Relaxed surfaces of HfMg2S4 (Cmmm)

Miller indices refer to the conventional cell with roughly a = 7.3 Å, b = 10.3 Å, c = 3.6 Å. A slab's termination, or an adsorbate's site, needn't be the most stable one. Unless it was free, the lattice is the bulk crystal's, which may come from another functional.

A (201) slab (3 Hf, 6 Mg and 12 S atoms), relaxed in r2SCAN+rVV10:
21
Lattice="7.3598 0 0 -0.0745 7.3595 0 0 0 20.2659" pbc="T T F"
S 5.328 5.382 7.085
S 5.408 1.923 7.535
S 1.868 5.427 7.535
S 1.901 1.92 7.592
Mg 7.221 3.827 7.635
Mg 3.754 7.26 7.635
Hf 3.695 3.733 7.811
S 0.001 0.001 10.022
S 3.621 0.035 10.133
Hf 1.81 1.828 10.133
Mg 5.49 1.828 10.133
S -0.002 3.621 10.133
Mg 1.773 5.508 10.133
S 3.618 3.655 10.244
Hf 7.21 7.283 12.455
Mg 7.151 3.756 12.631
Mg 3.683 7.189 12.631
S 1.719 1.736 12.674
S 5.572 1.733 12.731
S 1.677 5.589 12.731
S 5.577 5.634 13.181

A (201) slab with CO added as an adsorbate (1 C, 3 Hf, 6 Mg, 1 O and 12 S atoms), relaxed in r2SCAN+rVV10 with the first 14 atoms held:
23
Lattice="7.3598 0 0 -0.0745 7.3595 0 0 0 20.2659" pbc="T T F"
S 5.328 5.382 5.835
S 1.901 1.92 6.342
S 5.408 1.923 6.285
S 1.868 5.427 6.285
Mg 7.221 3.827 6.385
Mg 3.754 7.26 6.385
Hf 3.695 3.733 6.561
S 0.001 0.001 8.772
S 3.621 0.035 8.883
Hf 1.81 1.828 8.883
Mg 5.49 1.828 8.883
S -0.002 3.621 8.883
Mg 1.773 5.508 8.883
S 3.618 3.655 8.994
Hf 7.196 7.27 11.268
S 1.752 1.77 11.419
Mg 7.188 3.739 11.366
Mg 3.667 7.225 11.366
S 5.568 1.744 11.509
S 1.687 5.585 11.508
S 5.547 5.603 11.911
C 0.128 0.12 13.606
O 0.203 0.188 14.729

A (201) slab with CO added as an adsorbate (1 C, 3 Hf, 6 Mg, 1 O and 12 S atoms), relaxed in r2SCAN+rVV10 with the first 14 atoms held:
23
Lattice="7.3598 0 0 -0.0745 7.3595 0 0 0 20.2659" pbc="T T F"
S 5.328 5.382 5.835
S 1.901 1.92 6.342
S 5.408 1.923 6.285
S 1.868 5.427 6.285
Mg 7.221 3.827 6.385
Mg 3.754 7.26 6.385
Hf 3.695 3.733 6.561
S 0.001 0.001 8.772
S 3.621 0.035 8.883
Hf 1.81 1.828 8.883
Mg 5.49 1.828 8.883
S -0.002 3.621 8.883
Mg 1.773 5.508 8.883
S 3.618 3.655 8.994
Hf 7.207 7.28 11.197
S 1.731 1.723 11.423
Mg 7.163 3.746 11.43
Mg 3.679 7.221 11.374
S 5.571 1.733 11.479
S 1.687 5.611 11.486
S 5.561 5.656 11.928
C 0.076 3.681 13.717
O 0.187 3.711 14.836

A (201) slab with CO added as an adsorbate (1 C, 3 Hf, 6 Mg, 1 O and 12 S atoms), relaxed in r2SCAN+rVV10 with the first 14 atoms held:
23
Lattice="7.3598 0 0 -0.0745 7.3595 0 0 0 20.2659" pbc="T T F"
S 5.328 5.382 5.835
S 1.901 1.92 6.342
S 5.408 1.923 6.285
S 1.868 5.427 6.285
Mg 7.221 3.827 6.385
Mg 3.754 7.26 6.385
Hf 3.695 3.733 6.561
S 0.001 0.001 8.772
S 3.621 0.035 8.883
Hf 1.81 1.828 8.883
Mg 5.49 1.828 8.883
S -0.002 3.621 8.883
Mg 1.773 5.508 8.883
S 3.618 3.655 8.994
Hf 7.205 7.275 11.197
S 1.73 1.72 11.424
Mg 7.174 3.745 11.439
Mg 3.682 7.201 11.37
S 5.577 1.732 11.481
S 1.681 5.596 11.484
S 5.563 5.639 11.915
O 0.096 3.551 13.776
C 0.212 3.509 14.898
